Relaxed crystal structures

PdPtTe3 (R-3m), relaxed in vdW-DF3-opt2:
{"group": "R-3m", "cell": {"a": 4.051, "c": 50.526}, "sites": [["Pd", "6c", 0, 0, 0.1531], ["Pt", "6c", 0, 0, 0.0518], ["Te", "6c", 0, 0, 0.254], ["Te", "6c", 0, 0, 0.3583], ["Te", "6c", 0, 0, 0.4625]]}

IrSiTe3 (R-3), relaxed in vdW-DF3-opt2:
{"group": "R-3", "cell": {"a": 6.831, "c": 19.416}, "sites": [["Ir", "6c", 0, 0, 0.3353], ["Si", "6c", 0, 0, 0.0588], ["Te", "18f", 0.3745, 0.0053, 0.0825]]}

AlSiTe3 (P-31m), relaxed in vdW-DF3-opt2:
{"group": "P-31m", "cell": {"a": 6.877, "c": 7.049}, "sites": [["Al", "2c", "1/3", "2/3", 0], ["Si", "2e", 0, 0, 0.1626], ["Te", "6k", 0.3561, 0, 0.2536]]}

SbSiTe3 (R-3), relaxed in vdW-DF3-opt2:
{"group": "R-3", "cell": {"a": 7.228, "c": 21.145}, "sites": [["Sb", "6c", 0, 0, 0.3338], ["Si", "6c", 0, 0, 0.0547], ["Te", "18f", 0.3346, 0.001, 0.0935]]}

AlAsTe3 (P21/m), relaxed in vdW-DF3-opt2:
{"group": "P2_1/m", "cell": {"a": 12.145, "b": 4.121, "c": 6.292, "beta": 89.84}, "sites": [["Al", "2e", 0.1043, 0.25, 0.0481], ["As", "2e", 0.3648, 0.75, 1.0235], ["Te", "2e", 0.9021, 0.25, 0.2311], ["Te", "2e", 0.2672, 0.25, 0.3079], ["Te", "2e", 0.4552, 0.25, 0.745]]}

MgSiTe3 (C2/m), relaxed in vdW-DF3-opt2:
{"group": "C2/m", "cell": {"a": 6.689, "b": 18.496, "c": 5.438, "beta": 84}, "sites": [["Mg", "4g", 0, 0.275, 0], ["Si", "4g", 0, 0.0864, 0], ["Te", "4i", 0.218, 0, 0.2182], ["Te", "8j", 0.7778, 0.1671, 0.2978]]}

CdSiTe3 (C2/m), relaxed in vdW-DF3-opt2:
{"group": "C2/m", "cell": {"a": 6.773, "b": 18.599, "c": 5.282, "beta": 84.15}, "sites": [["Cd", "4g", 0, 0.2823, 0], ["Si", "4g", 0, 0.0859, 0], ["Te", "4i", 0.2207, 0, 0.2176], ["Te", "8j", 0.7844, 0.1668, 0.3094]]}

CdSiTe3 (C2/m), relaxed in r2SCAN+rVV10:
{"group": "C2/m", "cell": {"a": 6.651, "b": 18.496, "c": 5.6, "beta": 84.12}, "sites": [["Cd", "4g", 0, 0.2811, 0], ["Si", "4g", 0, 0.086, 0], ["Te", "4i", 0.2167, 0, 0.2108], ["Te", "8j", 0.7835, 0.1658, 0.2925]]}

ZnSiTe3 (C2/m), relaxed in vdW-DF3-opt2:
{"group": "C2/m", "cell": {"a": 6.247, "b": 18.221, "c": 5.602, "beta": 86.58}, "sites": [["Zn", "4g", 0, 0.2722, 0], ["Si", "4g", 0, 0.0866, 0], ["Te", "4i", 0.2308, 0, 0.2289], ["Te", "8j", 0.775, 0.1699, 0.2845]]}

HgSiTe3 (C2/m), relaxed in vdW-DF3-opt2:
{"group": "C2/m", "cell": {"a": 6.849, "b": 18.469, "c": 5.168, "beta": 85.92}, "sites": [["Hg", "4g", 0, 0.304, 0], ["Si", "4g", 0, 0.0864, 0], ["Te", "4i", 0.2226, 0, 0.2248], ["Te", "8j", 0.798, 0.1686, 0.3187]]}

ZnSiTe3 (C222), relaxed in vdW-DF3-opt2:
{"group": "C222", "cell": {"a": 5.523, "b": 18.001, "c": 6.194}, "sites": [["Zn", "2a", 0, 0, 0], ["Zn", "2b", 0, 0.5, 0], ["Si", "4g", 0, 0.1733, 0], ["Te", "8l", 0.242, 0.0917, 0.2629], ["Te", "4k", 0.25, 0.25, 0.733]]}

GeSiTe3 (C2/m), relaxed in vdW-DF3-opt2:
{"group": "C2/m", "cell": {"a": 7.045, "b": 16.92, "c": 6.199, "beta": 76.34}, "sites": [["Ge", "4g", 0, 0.305, 0], ["Si", "4g", 0, 0.0924, 0], ["Te", "4i", 0.2094, 0, 0.1706], ["Te", "8j", 0.8021, 0.1869, 0.2808]]}

InAlTe3 (C2/m), relaxed in vdW-DF3-opt2:
{"group": "C2/m", "cell": {"a": 6.731, "b": 19.298, "c": 5.219, "beta": 86.01}, "sites": [["In", "4g", 0, 0.2743, 0], ["Al", "4g", 0, 0.0783, 0], ["Te", "4i", 0.2423, 0, 0.2407], ["Te", "8j", 0.787, 0.1665, 0.3127]]}

ScSiTe3 (R-3), relaxed in vdW-DF3-opt2:
{"group": "R-3", "cell": {"a": 7.01, "c": 21.058}, "sites": [["Sc", "6c", 0, 0, 0.3338], ["Si", "6c", 0, 0, 0.0546], ["Te", "18f", 0.3475, 0.0009, 0.0886]]}
